Relaxed structures from a DFT study of interstitial C at the C core of the basal 30° Shockley partial in SiC (P63mc)

They can include metastable forms and reference structures, such as a clean host or a free molecule. Learned potentials proposed many of the starting structures, and made any amorphous part.

The defect in the dipole's cell (C449Si448, charge -1, net moment 1 μB), relaxed in r2SCAN:
897
Lattice="19.1785 -20.1684 -0.681 18.2296 20.1684 0.7312 0 0 12.3107" pbc="T T T"
C 15.375 -0.332 0.032
C 19.054 -2.835 0.141
Si 20.818 -2.2 0.121
Si 11.776 0.26 0.076
C 17.268 -17.957 0.199
Si 20.833 -17.332 0.208
C 20.898 -5.354 0.235
Si 19.105 -4.729 0.218
C 13.731 -2.86 0.234
C 24.434 -2.801 0.18
Si 15.477 -2.22 0.161
Si 26.209 -2.137 0.195
C 15.552 -15.435 0.288
C 20.885 -15.441 0.257
Si 19.113 -14.809 0.265
C 19.14 -12.913 0.292
C 24.499 -12.923 0.321
Si 15.585 -12.287 0.324
Si 20.926 -12.29 0.295
C 15.593 -10.404 0.32
C 20.933 -10.398 0.303
Si 17.369 -9.771 0.299
Si 22.715 -9.763 0.325
C 12.034 -7.892 0.349
C 17.362 -7.879 0.278
C 22.707 -7.861 0.317
Si 15.58 -7.258 0.29
Si 20.919 -7.244 0.28
C 15.56 -5.375 0.256
Si 13.777 -4.749 0.292
Si 24.474 -4.697 0.275
C 13.806 -12.904 0.363
C 10.258 -10.392 0.426
C 26.288 -10.402 0.388
Si 12.037 -9.772 0.371
Si 10.255 -7.276 0.41
Si 26.285 -7.212 0.393
C 10.254 -5.408 0.414
C 26.281 -5.299 0.358
Si 10.228 -2.256 0.428
C 10.209 -0.468 0.4
Si 28.071 -9.768 0.454
C 28.067 -7.855 0.479
Si 8.483 -4.782 0.52
Si 29.896 -4.699 0.546
C 31.673 -5.35 0.601
C 8.481 -2.92 0.598
C 29.94 -2.802 0.606
C 3.216 -2.845 0.686
Si 4.997 -2.22 0.68
Si 31.754 -2.192 0.695
C 5.056 -0.327 0.793
C 31.88 -0.297 0.842
Si 8.656 0.248 0.816
Si 3.317 0.313 0.803
Si 35.42 0.321 0.849
Si 30.143 0.344 0.913
C 3.42 2.205 0.891
C 8.82 2.142 1.041
C 30.202 2.242 1.027
Si 7.042 2.795 0.967
Si 33.739 2.845 0.966
C 7.082 4.694 1.012
Si 5.301 5.341 0.976
Si 7.112 7.86 1.047
Si 28.481 2.971 1.142
Si 10.7 5.295 1.129
Si 32.017 5.375 1.07
C 10.691 7.214 1.129
C 28.491 4.827 1.163
Si 26.711 5.421 1.24
C 26.709 7.297 1.232
Si 12.474 7.852 1.206
Si 28.488 7.906 1.172
C 12.465 9.755 1.217
Si 24.927 10.398 1.231
C 24.928 12.276 1.23
C 25 2.252 1.313
Si 12.529 2.781 1.335
C 12.502 4.686 1.252
C 17.868 4.725 1.349
C 23.183 4.752 1.319
Si 16.078 5.347 1.318
Si 21.405 5.372 1.338
C 16.054 7.246 1.28
C 21.385 7.263 1.309
Si 17.828 7.875 1.302
Si 23.154 7.896 1.285
C 17.818 9.764 1.294
C 23.15 9.774 1.27
Si 14.249 10.389 1.263
Si 19.597 10.398 1.296
C 14.253 12.291 1.286
C 19.603 12.291 1.308
Si 12.473 12.922 1.251
Si 17.828 12.914 1.315
Si 23.159 12.909 1.279
C 17.852 14.804 1.35
C 23.173 14.79 1.316
Si 16.081 15.438 1.347
Si 25.074 0.352 1.433
C 14.354 2.189 1.407
C 19.71 2.215 1.418
Si 17.92 2.835 1.412
Si 23.225 2.864 1.367
Si 21.411 15.431 1.352
C 16.13 17.333 1.41
Si 17.921 17.964 1.431
C 18.06 -0.322 1.544
C 23.344 -0.298 1.519
Si 19.807 0.319 1.516
C 17.999 19.859 1.513
C 12.754 -0.36 1.645
Si 14.485 0.29 1.571
C 19.928 -17.958 1.733
Si 18.166 -17.329 1.747
C 16.395 -2.847 1.702
C 21.732 -2.823 1.684
Si 18.148 -2.21 1.664
Si 23.501 -2.182 1.683
C 18.214 -15.439 1.799
Si 16.446 -14.805 1.826
Si 21.791 -14.813 1.806
C 21.817 -12.914 1.833
Si 18.252 -12.29 1.835
C 18.26 -10.402 1.838
Si 20.039 -9.768 1.838
C 14.7 -7.887 1.84
C 20.032 -7.872 1.821
Si 18.248 -7.253 1.81
C 18.227 -5.365 1.769
C 23.583 -5.335 1.816
Si 16.44 -4.739 1.776
Si 21.783 -4.718 1.768
C 27.208 -2.721 1.815
Si 12.843 -2.239 1.782
C 16.471 -12.913 1.854
Si 12.924 -12.275 1.912
Si 23.606 -12.294 1.856
C 12.929 -10.399 1.903
C 23.61 -10.396 1.872
Si 14.705 -9.773 1.863
Si 25.394 -9.76 1.917
C 25.388 -7.847 1.921
Si 12.92 -7.272 1.875
Si 23.598 -7.231 1.86
C 12.91 -5.397 1.853
Si 11.132 -4.778 1.941
Si 27.192 -4.655 1.904
Si 9.365 -9.773 1.973
C 9.363 -7.899 1.957
Si 7.589 -7.277 2.029
Si 28.966 -7.224 2.036
C 11.108 -2.903 1.952
C 7.594 -5.408 2.062
C 28.976 -5.318 2.053
Si 5.837 -4.751 2.124
Si 29.052 -2.16 2.146
Si 32.582 -4.723 2.165
C 5.862 -2.861 2.196
C 32.631 -2.825 2.233
Si 7.646 -2.252 2.165
Si 2.348 -2.208 2.237
Si 34.431 -2.201 2.275
C 7.721 -0.363 2.316
C 2.417 -0.313 2.323
Si 0.666 0.319 2.335
Si 5.983 0.291 2.34
Si 27.636 0.55 2.347
C 34.519 -0.306 2.376
Si 32.762 0.329 2.408
Si 4.337 2.824 2.449
C 29.274 -0.293 2.457
C 6.108 2.183 2.472
C 32.845 2.219 2.5
C 4.389 4.718 2.5
Si 9.785 2.728 2.627
Si 31.093 2.861 2.568
C 9.796 4.653 2.638
C 31.125 4.749 2.615
Si 8.004 5.309 2.57
C 8.009 7.224 2.592
C 27.621 2.368 2.705
Si 29.37 5.418 2.694
C 29.377 7.294 2.703
Si 9.794 7.851 2.656
C 9.788 9.758 2.682
Si 11.57 10.393 2.747
Si 25.852 2.917 2.823
C 25.828 4.79 2.797
Si 13.399 5.33 2.791
Si 24.055 5.396 2.843
C 13.378 7.234 2.758
C 18.722 7.254 2.848
C 24.044 7.28 2.821
Si 15.156 7.865 2.808
Si 20.494 7.883 2.845
Si 25.818 7.903 2.778
C 15.145 9.76 2.808
C 20.486 9.769 2.833
C 25.816 9.776 2.761
Si 16.926 10.394 2.831
Si 22.263 10.402 2.814
C 11.57 12.301 2.775
C 16.932 12.291 2.848
C 22.267 12.289 2.82
Si 15.153 12.915 2.835
Si 20.496 12.915 2.848
C 11.62 2.136 2.87
C 22.359 2.229 2.925
Si 15.249 2.824 2.93
Si 20.579 2.846 2.944
C 15.197 4.716 2.858
C 20.529 4.735 2.888
Si 18.746 5.359 2.883
C 15.178 14.807 2.869
C 20.516 14.8 2.884
Si 18.75 15.436 2.899
C 26.055 -0.248 2.988
Si 22.447 0.335 3.038
C 17.052 2.208 2.962
C 18.793 17.33 2.96
C 15.449 -0.335 3.099
C 20.703 -0.312 3.078
Si 17.173 0.311 3.068
C 19.053 -2.834 3.22
Si 15.505 -2.222 3.234
Si 20.815 -2.199 3.201
Si 11.817 0.237 3.18
C 17.268 -17.957 3.277
Si 20.834 -17.333 3.285
C 20.886 -15.441 3.335
Si 19.113 -14.809 3.343
C 15.572 -5.381 3.333
C 20.898 -5.354 3.314
Si 19.105 -4.729 3.296
C 13.766 -2.877 3.304
C 24.449 -2.788 3.257
Si 26.236 -2.118 3.278
C 15.552 -15.434 3.365
C 13.807 -12.905 3.441
C 19.14 -12.914 3.37
C 24.501 -12.924 3.398
Si 15.586 -12.289 3.401
Si 20.926 -12.29 3.372
C 15.594 -10.406 3.397
C 20.933 -10.398 3.381
Si 12.038 -9.776 3.448
Si 17.37 -9.773 3.377
Si 22.714 -9.764 3.403
C 12.035 -7.898 3.426
C 17.366 -7.882 3.355
C 22.706 -7.863 3.395
Si 15.586 -7.263 3.368
Si 20.919 -7.245 3.359
C 26.283 -5.299 3.435
Si 13.791 -4.762 3.367
Si 24.479 -4.69 3.353
C 10.257 -10.392 3.504
C 26.288 -10.402 3.465
Si 28.072 -9.768 3.531
Si 10.253 -7.291 3.483
Si 26.286 -7.212 3.47
C 10.25 -5.43 3.488
C 28.067 -7.855 3.557
Si 8.482 -4.791 3.596
Si 29.894 -4.7 3.629
Si 10.256 -2.341 3.55
C 31.672 -5.351 3.679
C 8.485 -2.92 3.672
C 29.936 -2.803 3.696
C 3.215 -2.845 3.761
Si 4.995 -2.219 3.752
Si 31.748 -2.188 3.78
C 5.068 -0.325 3.857
C 31.86 -0.294 3.939
Si 8.605 0.241 3.85
Si 3.323 0.312 3.873
Si 35.422 0.321 3.926
C 10.271 -0.521 4.032
Si 30.102 0.352 4.008
C 3.422 2.204 3.968
Si 7.041 2.796 4.04
Si 33.739 2.846 4.043
C 8.825 2.132 4.102
C 30.205 2.24 4.111
C 7.086 4.693 4.088
Si 5.302 5.34 4.053
Si 32.018 5.374 4.148
Si 7.113 7.86 4.124
Si 28.475 2.928 4.229
C 28.487 4.802 4.245
Si 10.708 5.306 4.196
C 10.695 7.22 4.203
Si 28.487 7.906 4.25
C 12.51 4.692 4.319
Si 26.713 5.415 4.318
C 26.71 7.293 4.31
Si 12.476 7.855 4.282
C 12.467 9.756 4.295
C 23.15 9.774 4.346
Si 14.25 10.39 4.341
Si 24.927 10.399 4.308
C 24.928 12.278 4.307
Si 12.473 12.922 4.329
C 24.999 2.261 4.388
Si 12.551 2.794 4.394
Si 23.225 2.865 4.443
C 17.868 4.726 4.43
C 23.183 4.753 4.397
Si 16.078 5.348 4.398
Si 21.404 5.372 4.416
C 16.053 7.246 4.359
C 21.384 7.264 4.386
Si 17.828 7.875 4.381
Si 23.154 7.896 4.362
C 17.819 9.765 4.372
Si 19.597 10.398 4.374
C 14.254 12.291 4.364
C 19.603 12.291 4.385
Si 17.828 12.914 4.393
Si 23.159 12.909 4.355
C 17.852 14.804 4.427
C 23.172 14.79 4.391
Si 16.082 15.438 4.424
Si 21.41 15.432 4.428
Si 25.113 0.369 4.495
C 14.376 2.194 4.472
C 19.712 2.216 4.499
Si 17.922 2.836 4.494
C 16.131 17.333 4.487
Si 17.922 17.964 4.509
C 18.062 -0.32 4.638
C 23.364 -0.289 4.581
Si 14.569 0.297 4.612
Si 19.808 0.32 4.603
C 18 19.859 4.591
Si 18.152 -2.209 4.747
C 12.893 -0.366 4.655
C 19.931 -17.96 4.811
Si 18.167 -17.33 4.826
C 18.228 -5.366 4.848
Si 21.784 -4.716 4.845
C 16.398 -2.846 4.788
C 21.735 -2.82 4.761
Si 12.884 -2.262 4.841
Si 23.506 -2.174 4.756
C 18.215 -15.44 4.877
Si 16.446 -14.806 4.905
Si 21.792 -14.813 4.884
C 16.471 -12.913 4.933
C 21.818 -12.914 4.91
Si 18.252 -12.29 4.914
Si 23.608 -12.296 4.935
C 18.261 -10.403 4.916
C 23.611 -10.397 4.95
Si 14.708 -9.778 4.941
Si 20.039 -9.769 4.916
C 14.708 -7.897 4.917
C 20.032 -7.873 4.899
Si 18.248 -7.253 4.888
Si 23.598 -7.231 4.936
C 12.932 -5.424 4.929
C 23.584 -5.335 4.891
Si 16.443 -4.739 4.856
C 27.198 -2.731 4.896
Si 12.925 -12.275 4.99
C 12.93 -10.399 4.981
Si 25.395 -9.761 4.995
C 9.363 -7.899 5.037
C 25.389 -7.847 4.999
Si 12.931 -7.287 4.952
Si 11.156 -4.835 5.007
Si 27.189 -4.658 4.982
C 11.174 -3.009 4.998
Si 9.365 -9.773 5.052
Si 7.589 -7.276 5.107
Si 28.966 -7.226 5.115
C 7.592 -5.405 5.138
C 28.974 -5.322 5.132
Si 5.833 -4.754 5.199
Si 32.583 -4.724 5.242
Si 7.617 -2.25 5.235
Si 29.023 -2.148 5.225
C 5.848 -2.866 5.269
C 32.637 -2.828 5.309
Si 2.351 -2.208 5.315
Si 34.434 -2.201 5.352
C 7.662 -0.361 5.363
C 2.428 -0.313 5.401
Si 0.672 0.317 5.413
Si 5.961 0.298 5.423
C 29.162 -0.263 5.518
C 34.526 -0.307 5.451
Si 32.774 0.33 5.477
C 6.106 2.185 5.545
Si 4.338 2.826 5.526
C 10.35 -0.502 5.649
C 32.848 2.22 5.578
Si 31.097 2.863 5.643
C 4.39 4.718 5.577
Si 8.006 5.31 5.647
Si 9.818 2.768 5.678
C 9.807 4.671 5.704
C 31.127 4.751 5.692
C 8.009 7.224 5.669
Si 9.795 7.848 5.735
C 27.592 2.372 5.778
Si 29.372 5.421 5.764
C 13.375 7.232 5.837
C 29.378 7.296 5.777
C 9.788 9.756 5.761
C 25.816 9.775 5.838
Si 11.57 10.392 5.825
C 11.663 2.167 5.927
Si 25.838 2.928 5.898
C 15.193 4.715 5.939
C 25.822 4.797 5.877
Si 13.395 5.328 5.872
Si 24.051 5.4 5.921
C 18.722 7.255 5.926
C 24.042 7.282 5.899
Si 15.154 7.865 5.887
Si 20.494 7.883 5.924
Si 25.818 7.903 5.855
C 15.145 9.759 5.886
C 20.486 9.769 5.911
Si 16.926 10.393 5.909
Si 22.263 10.401 5.891
C 11.57 12.301 5.853
C 16.932 12.29 5.926
C 22.267 12.288 5.896
Si 15.154 12.914 5.913
Si 20.496 12.915 5.925
C 15.179 14.806 5.947
C 25.949 -0.285 6.044
C 17.045 2.207 6.043
C 22.363 2.229 6.004
Si 15.243 2.823 6.011
Si 20.58 2.846 6.024
C 20.53 4.735 5.967
Si 18.746 5.36 5.962
C 20.516 14.801 5.961
Si 18.75 15.436 5.977
C 18.794 17.33 6.038
Si 11.941 0.271 6.094
Si 22.459 0.335 6.109
Si 27.59 0.554 6.142
C 15.422 -0.33 6.2
C 20.712 -0.311 6.159
Si 17.16 0.311 6.162
C 19.056 -2.834 6.302
C 24.433 -2.8 6.336
Si 15.502 -2.219 6.319
Si 20.819 -2.199 6.28
C 17.268 -17.957 6.355
Si 20.838 -17.334 6.363
C 15.552 -15.435 6.444
C 20.888 -15.443 6.413
Si 19.115 -14.81 6.42
C 19.141 -12.914 6.448
C 17.365 -7.881 6.434
Si 15.585 -7.262 6.445
Si 20.919 -7.244 6.436
C 15.57 -5.379 6.412
C 20.899 -5.354 6.392
Si 13.789 -4.759 6.446
Si 19.106 -4.729 6.375
Si 24.474 -4.697 6.431
C 13.76 -2.869 6.392
Si 26.208 -2.137 6.35
C 13.806 -12.905 6.519
C 24.503 -12.928 6.475
Si 15.585 -12.289 6.48
Si 20.927 -12.291 6.45
C 15.594 -10.406 6.477
C 20.933 -10.399 6.459
C 26.289 -10.404 6.543
Si 12.037 -9.775 6.528
Si 17.37 -9.773 6.455
Si 22.715 -9.764 6.481
C 12.034 -7.896 6.504
C 22.707 -7.862 6.472
Si 26.285 -7.212 6.549
C 26.281 -5.3 6.514
Si 10.247 -2.278 6.465
C 10.257 -10.393 6.582
Si 28.072 -9.769 6.61
C 28.067 -7.856 6.635
Si 10.251 -7.288 6.565
C 10.247 -5.424 6.562
Si 8.952 0.292 6.562
Si 8.482 -4.775 6.665
Si 29.896 -4.699 6.702
C 8.476 -2.891 6.734
C 31.673 -5.351 6.756
C 3.217 -2.845 6.839
C 29.94 -2.802 6.761
Si 4.999 -2.222 6.834
Si 31.754 -2.192 6.85
C 5.081 -0.328 6.946
C 31.879 -0.297 6.998
Si 3.331 0.31 6.959
Si 35.42 0.321 7.004
C 3.427 2.202 7.046
Si 30.142 0.344 7.068
C 8.864 2.139 7.128
Si 7.064 2.774 7.101
Si 33.739 2.845 7.122
Si 5.309 5.334 7.13
C 30.202 2.242 7.183
C 7.094 4.681 7.162
Si 32.018 5.374 7.226
Si 7.113 7.858 7.202
Si 28.481 2.971 7.298
C 28.491 4.826 7.319
Si 10.699 5.295 7.287
C 10.69 7.212 7.286
Si 28.488 7.905 7.328
C 12.502 4.692 7.405
Si 26.71 5.42 7.395
C 16.053 7.246 7.437
C 26.709 7.296 7.388
Si 12.473 7.851 7.362
Si 23.154 7.896 7.44
C 12.465 9.754 7.373
C 23.15 9.774 7.425
Si 14.249 10.389 7.419
Si 24.927 10.399 7.386
C 14.253 12.291 7.442
C 24.928 12.278 7.384
Si 12.473 12.922 7.407
Si 23.158 12.906 7.432
C 25 2.252 7.469
Si 12.534 2.796 7.483
Si 23.225 2.864 7.524
C 17.866 4.725 7.508
C 23.183 4.752 7.475
Si 16.076 5.348 7.477
Si 21.405 5.372 7.495
C 21.385 7.264 7.464
Si 17.828 7.875 7.459
C 17.818 9.764 7.45
Si 19.597 10.398 7.452
C 19.603 12.291 7.463
Si 17.828 12.914 7.471
C 17.852 14.804 7.505
C 23.171 14.785 7.467
Si 16.082 15.438 7.502
Si 21.411 15.431 7.506
Si 25.075 0.352 7.59
C 14.351 2.192 7.555
C 19.708 2.215 7.577
Si 17.917 2.835 7.573
C 16.131 17.333 7.565
Si 17.922 17.963 7.587
C 12.717 -0.354 7.736
C 18.057 -0.321 7.718
C 23.345 -0.298 7.677
Si 14.475 0.296 7.7
Si 19.805 0.32 7.682
C 17.999 19.859 7.669
C 21.732 -2.823 7.842
Si 18.148 -2.209 7.828
Si 23.502 -2.182 7.839
C 19.931 -17.96 7.888
Si 18.168 -17.33 7.902
C 18.226 -5.365 7.926
Si 16.44 -4.737 7.935
Si 21.783 -4.718 7.925
C 16.393 -2.844 7.869
Si 12.837 -2.242 7.913
C 18.215 -15.44 7.954
Si 16.447 -14.805 7.982
Si 21.794 -14.816 7.961
C 16.471 -12.913 8.011
C 21.819 -12.916 7.988
Si 18.252 -12.29 7.991
Si 23.608 -12.296 8.011
C 18.26 -10.402 7.994
C 23.611 -10.397 8.027
Si 14.704 -9.772 8.018
Si 20.039 -9.768 7.993
C 14.699 -7.885 7.994
C 20.031 -7.872 7.977
Si 12.918 -7.269 8.029
Si 18.247 -7.252 7.966
Si 23.598 -7.231 8.016
C 12.906 -5.391 8.004
C 23.583 -5.335 7.972
C 11.097 -2.884 8.04
C 27.208 -2.721 7.97
Si 12.924 -12.274 8.069
C 12.929 -10.398 8.059
Si 9.366 -9.772 8.13
Si 25.395 -9.761 8.072
C 9.364 -7.897 8.117
C 25.388 -7.848 8.077
Si 11.128 -4.771 8.067
Si 27.192 -4.655 8.059
Si 7.59 -7.275 8.183
Si 28.966 -7.225 8.192
C 7.595 -5.402 8.213
C 28.976 -5.318 8.209
C 9.099 -0.416 8.19
Si 5.828 -4.764 8.278
Si 32.582 -4.723 8.32
Si 29.052 -2.16 8.301
C 5.839 -2.885 8.351
C 32.632 -2.825 8.389
Si 7.614 -2.297 8.356
Si 2.35 -2.209 8.393
Si 34.431 -2.201 8.431
C 2.422 -0.314 8.475
C 34.519 -0.306 8.531
Si 0.67 0.318 8.489
Si 6.015 0.296 8.492
Si 27.636 0.55 8.503
C 29.274 -0.294 8.612
Si 32.762 0.329 8.564
C 6.131 2.184 8.618
Si 4.349 2.821 8.601
C 7.686 -0.44 8.715
C 32.844 2.219 8.656
Si 31.092 2.861 8.724
C 4.394 4.715 8.654
Si 8.002 5.302 8.726
C 8.008 7.219 8.747
Si 9.784 2.704 8.781
C 9.789 4.636 8.792
C 31.125 4.749 8.771
Si 29.37 5.419 8.85
Si 9.792 7.847 8.814
C 9.787 9.755 8.838
C 27.621 2.368 8.861
C 13.375 7.231 8.916
C 29.377 7.295 8.859
Si 25.819 7.904 8.933
C 25.816 9.776 8.916
Si 11.569 10.391 8.903
C 11.57 12.3 8.931
C 11.618 2.15 9.013
Si 25.853 2.918 8.979
C 15.189 4.712 9.016
C 20.529 4.735 9.045
C 25.828 4.79 8.953
Si 13.392 5.327 8.952
Si 18.745 5.359 9.04
Si 24.055 5.397 8.998
C 18.722 7.254 9.004
C 24.044 7.281 8.977
Si 15.154 7.864 8.965
Si 20.494 7.883 9.001
C 15.144 9.759 8.964
C 20.486 9.769 8.988
Si 16.925 10.393 8.987
Si 22.263 10.402 8.969
C 16.932 12.29 9.004
C 22.267 12.288 8.975
Si 15.153 12.914 8.991
Si 20.496 12.915 9.003
C 15.178 14.807 9.025
C 20.517 14.801 9.039
C 26.056 -0.248 9.143
C 17.035 2.205 9.12
C 22.358 2.229 9.081
Si 15.232 2.819 9.092
Si 20.577 2.847 9.101
Si 18.75 15.436 9.055
C 18.795 17.33 9.116
C 20.702 -0.312 9.238
Si 11.773 0.257 9.245
Si 17.133 0.309 9.232
Si 22.447 0.334 9.195
C 10.066 -0.488 9.345
C 15.377 -0.332 9.266
C 17.269 -17.957 9.432
Si 20.838 -17.333 9.439
C 19.052 -2.835 9.38
C 24.45 -2.788 9.412
Si 15.479 -2.22 9.393
Si 20.815 -2.2 9.359
Si 26.237 -2.118 9.434
C 15.552 -15.435 9.52
C 20.887 -15.442 9.49
Si 19.114 -14.809 9.498
C 19.141 -12.914 9.526
Si 20.926 -12.29 9.527
C 20.933 -10.398 9.536
Si 17.369 -9.771 9.532
C 17.361 -7.878 9.511
C 22.706 -7.863 9.55
Si 15.58 -7.257 9.523
Si 20.918 -7.245 9.514
C 15.559 -5.373 9.489
C 20.897 -5.354 9.47
Si 13.775 -4.748 9.523
Si 19.104 -4.729 9.454
Si 24.48 -4.69 9.508
C 13.729 -2.857 9.463
C 13.807 -12.904 9.596
C 24.501 -12.925 9.554
Si 15.585 -12.287 9.557
C 15.593 -10.403 9.554
C 26.288 -10.404 9.621
Si 12.037 -9.771 9.604
Si 22.714 -9.764 9.558
C 12.035 -7.892 9.581
Si 10.257 -7.277 9.639
Si 26.286 -7.212 9.625
C 10.256 -5.407 9.637
C 26.284 -5.3 9.59
Si 10.219 -2.332 9.634
C 10.258 -10.39 9.66
Si 28.071 -9.769 9.687
C 28.067 -7.855 9.712
C 31.672 -5.351 9.835
Si 8.48 -4.8 9.758
Si 29.894 -4.7 9.784
C 8.477 -2.945 9.842
C 3.216 -2.845 9.919
C 29.936 -2.803 9.851
Si 4.997 -2.22 9.91
Si 31.748 -2.188 9.935
C 5.073 -0.324 10.001
Si 3.328 0.311 10.025
C 31.86 -0.294 10.094
Si 35.423 0.321 10.081
C 3.428 2.204 10.12
Si 8.612 0.242 10.25
Si 30.102 0.352 10.163
Si 7.042 2.791 10.203
Si 33.74 2.846 10.198
C 7.086 4.689 10.245
Si 5.303 5.338 10.209
C 8.827 2.122 10.287
C 30.205 2.24 10.267
Si 32.019 5.375 10.303
Si 7.112 7.858 10.28
Si 28.475 2.928 10.384
C 28.487 4.802 10.4
Si 10.694 5.289 10.362
C 10.689 7.21 10.361
Si 12.472 7.85 10.44
Si 28.488 7.908 10.405
C 25 2.261 10.543
C 12.498 4.686 10.48
Si 26.713 5.415 10.473
C 16.052 7.244 10.514
C 21.385 7.264 10.541
C 26.71 7.294 10.465
Si 17.827 7.874 10.536
Si 23.155 7.897 10.517
C 12.464 9.753 10.451
C 17.818 9.764 10.528
C 23.15 9.775 10.502
Si 14.248 10.388 10.497
Si 19.597 10.398 10.529
Si 24.928 10.4 10.463
C 14.253 12.29 10.519
C 19.603 12.291 10.541
C 24.929 12.28 10.462
Si 12.472 12.922 10.485
Si 17.828 12.914 10.549
Si 23.159 12.906 10.512
C 23.171 14.785 10.55
Si 25.114 0.369 10.65
C 14.341 2.189 10.634
Si 12.52 2.786 10.568
Si 17.914 2.833 10.649
Si 23.225 2.865 10.598
C 17.865 4.724 10.585
C 23.183 4.753 10.552
Si 16.074 5.345 10.554
Si 21.405 5.373 10.571
C 17.852 14.804 10.583
Si 16.082 15.438 10.58
Si 21.411 15.431 10.585
C 16.132 17.333 10.642
C 23.366 -0.289 10.736
C 19.705 2.214 10.654
Si 17.922 17.963 10.664
C 18.001 19.859 10.745
C 12.694 -0.352 10.833
C 18.041 -0.322 10.788
Si 14.447 0.291 10.782
Si 19.795 0.319 10.756
C 16.382 -2.843 10.942
C 21.736 -2.821 10.915
Si 18.14 -2.21 10.902
Si 23.507 -2.174 10.911
C 19.931 -17.959 10.965
Si 18.167 -17.33 10.98
C 18.215 -15.439 11.031
Si 21.79 -14.812 11.039
Si 18.245 -7.251 11.043
C 18.222 -5.364 11.003
C 23.584 -5.335 11.046
Si 16.434 -4.736 11.011
Si 21.785 -4.717 11.001
Si 12.825 -2.235 11.003
Si 16.446 -14.805 11.06
C 16.471 -12.912 11.088
C 21.817 -12.914 11.066
Si 12.925 -12.273 11.145
Si 18.252 -12.289 11.069
Si 23.607 -12.294 11.089
C 12.929 -10.397 11.136
C 18.26 -10.401 11.071
C 23.61 -10.396 11.104
Si 14.704 -9.771 11.096
Si 20.038 -9.768 11.071
Si 25.395 -9.761 11.149
C 14.699 -7.886 11.072
C 20.03 -7.872 11.054
Si 12.92 -7.269 11.108
Si 23.599 -7.231 11.091
C 12.908 -5.394 11.085
Si 27.189 -4.658 11.137
C 27.199 -2.731 11.052
Si 9.367 -9.768 11.207
C 9.367 -7.891 11.192
C 25.389 -7.847 11.154
Si 11.131 -4.778 11.165
C 11.105 -2.91 11.161
Si 7.589 -7.278 11.265
Si 28.966 -7.226 11.27
C 7.592 -5.412 11.3
C 28.974 -5.322 11.287
Si 5.834 -4.754 11.357
Si 32.584 -4.724 11.397
C 5.852 -2.867 11.428
Si 7.626 -2.252 11.421
Si 29.023 -2.148 11.38
C 32.637 -2.828 11.464
Si 2.351 -2.208 11.471
Si 34.434 -2.201 11.507
C 2.426 -0.313 11.552
C 34.527 -0.307 11.605
Si 0.67 0.318 11.566
Si 5.945 0.294 11.581
Si 32.774 0.33 11.632
C 7.641 -0.372 11.657
C 29.163 -0.263 11.673
C 6.101 2.186 11.706
C 32.848 2.22 11.733
Si 4.335 2.827 11.683
C 4.388 4.72 11.733
Si 31.097 2.863 11.798
C 31.127 4.751 11.847
Si 8.003 5.308 11.806
C 8.008 7.223 11.825
C 27.592 2.372 11.934
Si 9.79 2.728 11.883
C 9.793 4.652 11.874
Si 29.372 5.421 11.919
C 29.378 7.296 11.932
Si 9.793 7.847 11.891
C 9.787 9.755 11.916
C 25.823 4.797 12.032
Si 13.39 5.322 12.029
C 13.374 7.229 11.993
Si 15.153 7.863 12.042
Si 25.819 7.905 12.01
C 15.144 9.758 12.041
C 25.817 9.778 11.994
Si 11.57 10.391 11.981
Si 22.263 10.401 12.047
C 11.57 12.3 12.008
C 11.626 2.16 12.105
Si 25.838 2.928 12.053
C 15.189 4.711 12.093
C 20.53 4.735 12.121
Si 18.747 5.359 12.116
Si 24.052 5.4 12.076
C 18.722 7.254 12.08
C 24.043 7.283 12.054
Si 20.494 7.883 12.079
C 20.486 9.769 12.066
Si 16.925 10.393 12.064
C 16.932 12.29 12.081
C 22.267 12.288 12.054
Si 15.153 12.914 12.068
Si 20.496 12.914 12.081
C 15.179 14.806 12.102
C 20.516 14.801 12.117
Si 18.75 15.436 12.133
C 25.949 -0.285 12.199
C 17.035 2.205 12.197
C 22.362 2.229 12.157
Si 15.231 2.816 12.169
Si 20.58 2.846 12.177
C 18.794 17.33 12.194
C 20.71 -0.312 12.307
Si 17.13 0.308 12.307
Si 22.458 0.335 12.261
Si 27.591 0.554 12.297
